Relaxed structures: Ibam V6Si5(010) on Fm-3m SrO(100)

3 cells of V6Si5(010) on 8 of SrO(100), with [100] along [011]; the film is strained by +1.3% and −2.1% in the plane and +0.7% along its normal. The learned potential PET-MAD placed the film on the substrate, for up to three pairs of terminations. DFT then relaxed up to 6 Å on each side of the interface, with the rest of the substrate held and the rest of the film rigid, and the same atoms of each slab alone.

The interface (56 O, 60 Si, 56 Sr and 72 V atoms), relaxed in r2SCAN+rVV10:
244
Lattice="7.2816 0 0 0 14.5632 0 0 0 48" pbc="T T F"
Sr 0 0 7.4
Sr 3.64 0 7.4
Sr 0 3.641 7.4
Sr 3.64 3.641 7.4
Sr 0 7.282 7.4
Sr 3.64 7.282 7.4
Sr 0 10.922 7.4
Sr 3.64 10.922 7.4
O 1.819 1.816 7.471
O 5.46 1.816 7.471
O 1.819 5.457 7.471
O 5.46 5.457 7.471
O 1.819 9.098 7.471
O 5.46 9.098 7.471
O 1.819 12.738 7.471
O 5.46 12.738 7.471
O 3.639 0.001 9.951
O 7.28 0.001 9.951
Sr 1.821 1.822 9.95
Sr 5.462 1.822 9.95
O 3.639 3.642 9.951
O 7.28 3.642 9.951
Sr 1.821 5.463 9.95
Sr 5.462 5.463 9.95
O 3.639 7.283 9.951
O 7.28 7.283 9.951
Sr 1.821 9.104 9.95
Sr 5.462 9.104 9.95
O 3.639 10.924 9.951
O 7.28 10.924 9.951
Sr 1.821 12.744 9.95
Sr 5.462 12.744 9.95
Sr 0 0 12.531
Sr 3.641 0 12.531
O 1.82 1.82 12.531
O 5.461 1.82 12.531
Sr 0 3.641 12.531
Sr 3.641 3.641 12.531
O 1.82 5.461 12.531
O 5.461 5.461 12.531
Sr 0 7.282 12.531
Sr 3.641 7.282 12.531
O 1.82 9.102 12.531
O 5.461 9.102 12.531
Sr 0 10.922 12.531
Sr 3.641 10.922 12.531
O 1.82 12.743 12.531
O 5.461 12.743 12.531
O 0 0 15.106
O 3.641 0 15.106
Sr 1.82 1.82 15.106
Sr 5.461 1.82 15.106
O 0 3.641 15.106
O 3.641 3.641 15.106
Sr 1.82 5.461 15.106
Sr 5.461 5.461 15.106
O 0 7.282 15.106
O 3.641 7.282 15.106
Sr 1.82 9.102 15.106
Sr 5.461 9.102 15.106
O 0 10.922 15.106
O 3.641 10.922 15.106
Sr 1.82 12.743 15.106
Sr 5.461 12.743 15.106
Sr 0 0 17.68
Sr 3.641 0 17.68
O 1.82 1.82 17.68
O 5.461 1.82 17.68
Sr 0 3.641 17.68
Sr 3.641 3.641 17.68
O 1.82 5.461 17.68
O 5.461 5.461 17.68
Sr 0 7.282 17.68
Sr 3.641 7.282 17.68
O 1.82 9.102 17.68
O 5.461 9.102 17.68
Sr 0 10.922 17.68
Sr 3.641 10.922 17.68
O 1.82 12.743 17.68
O 5.461 12.743 17.68
Sr 5.463 1.815 20.139
Sr 1.812 9.099 20.223
Sr 5.461 9.088 20.236
O 0.003 10.924 20.217
O 3.64 10.929 20.196
Sr 1.813 12.72 20.184
Sr 5.478 12.739 20.233
O 3.683 0.053 20.276
O 7.257 0.057 20.256
Sr 1.822 1.82 20.27
Sr 1.82 5.478 20.287
Sr 5.449 5.477 20.308
O 3.647 7.236 20.285
O 7.267 7.234 20.282
O 3.71 3.624 20.367
O 7.199 3.626 20.367
O 1.802 1.807 22.647
O 1.832 9.147 22.637
O 5.457 9.061 22.626
O 1.857 12.753 22.568
O 5.522 12.855 22.641
O 1.791 5.429 22.7
Sr 3.621 10.919 22.735
Sr 0.069 7.414 22.923
Sr 7.255 10.915 22.859
Sr 0.154 14.407 22.876
Sr 3.582 14.382 22.87
Sr 3.451 3.642 23.007
Sr 0.138 3.668 22.997
Sr 3.563 7.452 22.989
O 5.428 5.388 23.258
O 5.125 2.128 24.266
Si 5.271 5.654 24.97
Si 4.261 1.4 25.553
Si 4.471 11.038 25.682
Si 1.474 2.705 25.926
Si 1.564 12.149 25.928
Si 7.19 0.531 26.008
Si 0.19 5.198 25.98
Si 1.667 7.292 25.981
Si 7.093 10.169 25.991
V 6.115 2.94 26.156
V 2.858 5.006 26.181
V 6.441 7.663 26.243
V 2.444 9.74 26.232
V 6.281 12.62 26.213
V 2.359 0.027 26.258
V 5.244 0.177 27.508
V 3.475 2.726 27.541
V 5.299 5.03 27.531
V 3.51 12.448 27.546
V 3.535 7.58 27.623
V 5.241 9.811 27.647
V 0.748 8.725 28.006
V 0.741 13.601 28.009
V 0.761 1.49 28.099
V 0.743 3.894 28.081
V 0.778 6.306 28.127
V 0.746 11.161 28.109
Si 5.862 2.665 28.529
Si 2.912 0.263 28.563
Si 2.928 5.094 28.558
Si 5.883 7.458 28.555
Si 2.894 9.957 28.576
Si 5.865 12.366 28.555
Si 6.588 0.234 29.669
Si 2.197 2.695 29.693
Si 6.601 5.089 29.701
Si 2.196 7.556 29.702
Si 6.614 9.934 29.707
Si 2.186 12.405 29.682
V 4.394 1.464 30.105
V 4.405 3.887 30.106
V 4.394 6.306 30.118
V 4.404 8.731 30.1
V 4.394 11.161 30.11
V 4.388 13.594 30.111
V 1.58 0.252 30.793
V 7.21 2.665 30.792
V 1.584 5.094 30.816
V 7.214 7.511 30.796
V 1.585 9.952 30.82
V 7.202 12.379 30.799
V 6.198 0.242 32.035
V 2.598 2.669 32.036
V 6.198 5.096 32.035
V 2.598 7.523 32.036
V 6.198 9.951 32.035
V 2.598 12.377 32.036
Si 3.718 0.26 32.098
Si 5.074 2.651 32.096
Si 3.718 5.114 32.098
Si 5.074 7.506 32.096
Si 3.718 9.969 32.098
Si 5.074 12.36 32.096
Si 0.758 1.455 33.101
Si 0.757 3.882 33.103
Si 0.758 6.309 33.101
Si 0.757 8.737 33.103
Si 0.758 11.164 33.101
Si 0.757 13.591 33.103
Si 5.073 0.221 34.103
Si 3.72 2.686 34.103
Si 5.073 5.075 34.103
Si 3.72 7.54 34.103
Si 5.073 9.93 34.103
Si 3.72 12.395 34.103
V 2.599 0.238 34.167
V 6.197 2.666 34.164
V 2.599 5.093 34.167
V 6.197 7.521 34.164
V 2.599 9.947 34.167
V 6.197 12.375 34.164
V 7.219 0.244 35.391
V 1.574 2.666 35.391
V 7.219 5.098 35.391
V 1.574 7.52 35.391
V 7.219 9.952 35.391
V 1.574 12.375 35.391
V 4.395 1.451 36.078
V 4.396 3.88 36.095
V 4.395 6.306 36.078
V 4.396 8.734 36.095
V 4.395 11.16 36.078
V 4.396 13.588 36.095
Si 2.195 0.262 36.509
Si 6.599 2.644 36.506
Si 2.195 5.116 36.509
Si 6.599 7.498 36.506
Si 2.195 9.97 36.509
Si 6.599 12.352 36.506
Si 5.885 0.244 37.638
Si 2.906 2.661 37.638
Si 5.885 5.098 37.638
Si 2.906 7.515 37.638
Si 5.885 9.953 37.638
Si 2.906 12.37 37.638
V 0.754 3.879 38.077
V 0.754 8.733 38.077
V 0.754 13.588 38.077
V 0.754 1.453 38.224
V 0.754 6.308 38.224
V 0.754 11.162 38.224
V 3.526 0.279 38.622
V 5.268 2.631 38.617
V 3.526 5.133 38.622
V 5.268 7.486 38.617
V 3.526 9.987 38.622
V 5.268 12.34 38.617
V 6.278 0.459 39.992
V 2.514 2.45 39.992
V 6.278 5.313 39.992
V 2.514 7.305 39.992
V 6.278 10.167 39.992
V 2.514 12.159 39.992
Si 1.588 0.008 40.211
Si 7.197 2.905 40.211
Si 1.588 4.862 40.211
Si 7.197 7.759 40.211
Si 1.588 9.716 40.211
Si 7.197 12.613 40.211
Si 4.403 3.873 40.663
Si 4.403 8.727 40.663
Si 4.403 13.582 40.663

The strained slab of Ibam V6Si5(010) alone (60 Si and 72 V atoms), relaxed in r2SCAN+rVV10:
132
Lattice="7.2816 0 0 0 14.5632 0 0 0 28.8" pbc="T T F"
Si 4.389 1.45 6.856
Si 4.389 6.304 6.856
Si 4.389 11.159 6.856
Si 7.173 0.534 7.242
Si 1.603 2.369 7.243
Si 7.173 5.388 7.242
Si 1.603 7.224 7.243
Si 7.173 10.242 7.242
Si 1.603 12.078 7.243
V 6.304 2.949 7.515
V 2.472 4.808 7.515
V 6.304 7.803 7.515
V 2.472 9.663 7.515
V 6.304 12.657 7.515
V 2.472 14.517 7.515
V 5.266 0.156 8.872
V 3.511 2.745 8.872
V 5.266 5.01 8.872
V 3.511 7.6 8.872
V 5.266 9.865 8.872
V 3.511 12.454 8.872
V 0.747 3.878 9.298
V 0.747 8.732 9.298
V 0.747 13.587 9.298
V 0.748 1.451 9.428
V 0.748 6.305 9.428
V 0.748 11.159 9.428
Si 2.903 0.249 9.855
Si 5.873 2.652 9.856
Si 2.903 5.104 9.855
Si 5.873 7.507 9.856
Si 2.903 9.958 9.855
Si 5.873 12.361 9.856
Si 6.595 0.201 10.988
Si 2.181 2.7 10.989
Si 6.595 5.056 10.988
Si 2.181 7.555 10.989
Si 6.595 9.91 10.988
Si 2.181 12.409 10.989
V 4.388 1.45 11.405
V 4.388 3.878 11.4
V 4.388 6.305 11.405
V 4.388 8.733 11.4
V 4.388 11.159 11.405
V 4.388 13.587 11.4
V 1.577 0.245 12.098
V 7.199 2.656 12.1
V 1.577 5.1 12.098
V 7.199 7.511 12.1
V 1.577 9.954 12.098
V 7.199 12.365 12.1
V 6.189 0.238 13.33
V 2.59 2.664 13.331
V 6.189 5.092 13.33
V 2.59 7.519 13.331
V 6.189 9.946 13.33
V 2.59 12.373 13.331
Si 3.71 0.256 13.393
Si 5.066 2.647 13.391
Si 3.71 5.11 13.393
Si 5.066 7.501 13.391
Si 3.71 9.964 13.393
Si 5.066 12.356 13.391
Si 0.75 1.45 14.396
Si 0.748 3.878 14.398
Si 0.75 6.305 14.396
Si 0.748 8.732 14.398
Si 0.75 11.159 14.396
Si 0.748 13.587 14.398
Si 5.064 0.217 15.398
Si 3.711 2.682 15.398
Si 5.064 5.071 15.398
Si 3.711 7.536 15.398
Si 5.064 9.925 15.398
Si 3.711 12.39 15.398
V 2.59 0.234 15.463
V 6.189 2.662 15.459
V 2.59 5.089 15.463
V 6.189 7.516 15.459
V 2.59 9.943 15.463
V 6.189 12.371 15.459
V 7.21 0.239 16.686
V 1.565 2.662 16.686
V 7.21 5.094 16.686
V 1.565 7.516 16.686
V 7.21 9.948 16.686
V 1.565 12.37 16.686
V 4.387 1.447 17.373
V 4.387 3.875 17.39
V 4.387 6.301 17.373
V 4.387 8.73 17.39
V 4.387 11.156 17.373
V 4.387 13.584 17.39
Si 2.186 0.257 17.804
Si 6.59 2.639 17.801
Si 2.186 5.112 17.804
Si 6.59 7.494 17.801
Si 2.186 9.966 17.804
Si 6.59 12.348 17.801
Si 5.876 0.24 18.933
Si 2.898 2.656 18.933
Si 5.876 5.094 18.933
Si 2.898 7.511 18.933
Si 5.876 9.948 18.933
Si 2.898 12.365 18.933
V 0.745 3.875 19.372
V 0.745 8.729 19.372
V 0.745 13.583 19.372
V 0.746 1.449 19.519
V 0.746 6.303 19.519
V 0.746 11.158 19.519
V 3.518 0.274 19.917
V 5.26 2.627 19.913
V 3.518 5.129 19.917
V 5.26 7.481 19.913
V 3.518 9.983 19.917
V 5.26 12.336 19.913
V 6.27 0.454 21.287
V 2.506 2.446 21.287
V 6.27 5.309 21.287
V 2.506 7.301 21.287
V 6.27 10.163 21.287
V 2.506 12.155 21.287
Si 1.579 0.003 21.506
Si 7.189 2.9 21.506
Si 1.579 4.858 21.506
Si 7.189 7.755 21.506
Si 1.579 9.712 21.506
Si 7.189 12.609 21.506
Si 4.394 3.869 21.958
Si 4.394 8.723 21.958
Si 4.394 13.577 21.958
